Relaxed point defects in Ti4N3Ge2 (R-3m)

Each is one defect in a periodic cell, named by the atoms that it adds and removes. Nearby atoms may have rearranged, and its site needn't be the most stable one. Unless it was free, the lattice is the bulk crystal's, which may come from another functional.

One Ge vacancy (Ge23N36Ti48), relaxed in r2SCAN:
107
Lattice="-9.0575 -1.7431 13.5971 18.115 6.9724 -13.5971 -36.2299 -3.4862 27.1942" pbc="T T T"
Ge 13.596 6.094 -8.012
Ti 6.039 5.228 -3.589
Ti 9.057 5.248 -3.597
N 4.526 4.361 -2.442
N 7.553 4.358 -2.444
Ti 6.037 3.488 -1.253
Ti 3.02 3.485 -1.236
N 0 0.006 0
N 1.513 2.609 0.009
N 4.527 2.616 0.002
N 3.023 5.227 0
Ti 0 1.758 1.249
Ti -1.519 4.357 1.239
Ti 1.519 4.357 1.239
Ti 4.541 4.351 1.243
N 0 3.5 2.449
N -1.503 0.873 2.452
N -3.024 3.492 2.45
N 3.024 3.492 2.45
Ti -3.022 0.008 3.594
Ti -4.519 2.614 3.594
Ti -1.516 2.609 3.596
Ti 1.516 2.609 3.596
Ge -3.017 1.742 5.587
Ge -6.219 1.78 5.585
Ge 0 1.756 5.586
Ge -4.538 4.351 5.585
Ge -1.388 4.499 5.586
Ge 1.388 4.499 5.586
Ge -9.057 1.748 7.874
Ge -10.558 -0.814 8.007
Ge -7.557 -0.814 8.007
Ge -6.09 1.723 8.008
Ge -3.016 1.744 8.003
Ti -10.555 0.881 10.043
Ti -7.56 0.881 10.043
Ti -4.525 0.871 10.008
Ti -12.067 3.478 10.002
Ti -9.057 3.472 10.047
Ti -6.048 3.478 10.002
N -12.08 -0.003 11.156
N -9.057 -0.005 11.173
N -6.035 -0.003 11.156
N -13.583 2.618 11.155
N -10.572 2.617 11.174
N -7.543 2.617 11.174
Ti -15.094 1.744 12.344
Ti -13.584 -0.868 12.352
Ti -10.569 -0.874 12.362
Ti -7.546 -0.874 12.362
Ti -12.078 1.742 12.362
Ti -9.057 1.74 12.362
N -18.115 -1.744 13.597
N -12.082 -1.742 13.599
N -16.602 0.876 13.591
N -13.584 0.873 13.6
N -10.57 0.866 13.606
N -12.081 3.484 13.597
Ti -18.115 0.002 14.828
Ti -15.09 -0.006 14.829
Ti -19.621 2.623 14.829
Ti -16.609 2.623 14.829
Ti -13.599 2.608 14.84
Ti -12.078 -0.001 14.85
N -19.631 -0.875 16.013
N -16.599 -0.875 16.013
N -13.589 -0.878 16.048
N -21.123 1.737 16.045
N -15.106 1.737 16.045
N -18.115 1.752 16.014
Ti -18.115 -1.744 17.122
Ti -19.626 0.871 17.118
Ti -16.604 0.871 17.118
Ti -21.11 -1.727 17.209
Ti -15.12 -1.727 17.209
Ti -22.654 0.871 17.191
Ge -24.155 -0.001 19.184
Ge -20.953 0.037 19.182
Ge -19.565 2.434 19.183
Ge -16.664 2.434 19.183
Ge -28.636 -2.655 21.604
Ge -25.709 -2.655 21.604
Ge -22.635 -2.606 21.602
Ge -27.172 -0.01 21.603
Ge -24.156 0.001 21.6
Ge -21.083 -0.02 21.605
Ti -28.684 -0.871 23.607
Ti -25.661 -0.871 23.607
Ti -22.648 -0.872 23.605
Ti -24.153 1.742 23.606
N -30.194 -1.747 24.751
N -27.172 -1.738 24.752
N -24.151 -1.747 24.751
N -25.668 0.872 24.75
Ti -31.703 -2.611 25.95
Ti -27.172 -0.006 25.942
Ti -28.683 -2.61 25.952
Ti -25.662 -2.61 25.952
N -33.205 -3.485 27.196
N -28.686 -0.867 27.188
Ti -33.21 -1.744 28.447
Ti -30.198 -1.75 28.427
N -34.727 -2.613 29.646
N -31.699 -2.621 29.645
Ti -36.23 -3.515 30.806
Ti -33.208 -3.478 30.789
Ge -40.767 -4.349 35.199
